Relaxed surfaces of LiRu9 (P-3m1)

Miller indices refer to the conventional cell with roughly a = 2.7 Å, c = 86.9 Å. A slab's termination, or an adsorbate's site, needn't be the most stable one. Unless it was free, the lattice is the bulk crystal's, which may come from another functional.

A (0001) slab (4 Li and 36 Ru atoms), relaxed in r2SCAN with the first 36 atoms held:
40
Lattice="2.7047 0 0 -1.3523 2.3423 0 0 0 98.6454" pbc="T T F"
Li 1.352 0.781 12.444
Ru 0 1.562 14.691
Ru 1.352 0.781 16.766
Ru 0 1.562 18.889
Ru 1.352 0.781 21.043
Ru 0 1.562 23.168
Ru 1.352 0.781 25.294
Ru 0 1.562 27.429
Ru 1.352 0.781 29.56
Ru 0 1.562 31.692
Ru 1.352 0.781 33.822
Ru 0 1.562 35.953
Ru 1.352 0.781 38.086
Ru 0 1.562 40.216
Ru 1.352 0.781 42.348
Ru 0 1.562 44.48
Ru 1.352 0.781 46.612
Ru 0 1.562 48.742
Ru 1.352 0.781 50.873
Ru 0 1.562 53.006
Ru 1.352 0.781 55.137
Ru 0 1.562 57.268
Ru 1.352 0.781 59.4
Ru 0 1.562 61.532
Ru 1.352 0.781 63.663
Ru 0 1.562 65.794
Ru 1.352 0.781 67.926
Ru 0 1.562 70.058
Ru 1.352 0.781 72.188
Ru 0 1.562 74.32
Ru 1.352 0.781 76.451
Ru 0 1.562 78.585
Ru 1.352 0.781 80.711
Ru 0 1.562 82.837
Ru 1.352 0.781 84.991
Ru 0 1.562 87.114
Li 1.352 0.781 7.305
Li 0 1.562 9.814
Ru 1.352 0.781 89.183
Li 0 1.562 91.332

A (0001) slab (4 Li and 36 Ru atoms), relaxed in r2SCAN:
40
Lattice="2.7047 0 0 -1.3523 2.3423 0 0 0 98.7079" pbc="T T F"
Li 0 1.562 7.312
Li 1.352 0.781 9.869
Ru 0 1.562 12.116
Ru 1.352 0.781 14.188
Ru 0 1.562 16.313
Ru 1.352 0.781 18.464
Ru 0 1.562 20.59
Ru 1.352 0.781 22.715
Ru 0 1.562 24.85
Ru 1.352 0.781 26.981
Ru 0 1.562 29.112
Ru 1.352 0.781 31.243
Ru 0 1.562 33.373
Ru 1.352 0.781 35.504
Ru 0 1.562 37.635
Ru 1.352 0.781 39.765
Ru 0 1.562 41.896
Ru 1.352 0.781 44.027
Ru 0 1.562 46.158
Ru 1.352 0.781 48.288
Ru 0 1.562 50.42
Ru 1.352 0.781 52.55
Ru 0 1.562 54.68
Ru 1.352 0.781 56.812
Ru 0 1.562 58.943
Ru 1.352 0.781 61.073
Ru 0 1.562 63.204
Ru 1.352 0.781 65.335
Ru 0 1.562 67.465
Ru 1.352 0.781 69.596
Ru 0 1.562 71.727
Ru 1.352 0.781 73.858
Ru 0 1.562 75.993
Ru 1.352 0.781 78.117
Ru 0 1.562 80.244
Ru 1.352 0.781 82.395
Ru 0 1.562 84.52
Ru 1.352 0.781 86.592
Li 0 1.562 88.838
Li 1.352 0.781 91.396
